Relaxed crystal structures

CdGaAlS4 (I-4), relaxed in r2SCAN+rVV10:
{"group": "I-4", "cell": {"a": 5.565, "c": 10.092}, "sites": [["Cd", "2a", 0, 0, 0], ["Ga", "2b", 0, 0, 0.5], ["Al", "2c", 0, 0.5, 0.25], ["S", "8g", 0.227, 0.2334, 0.3627]]}
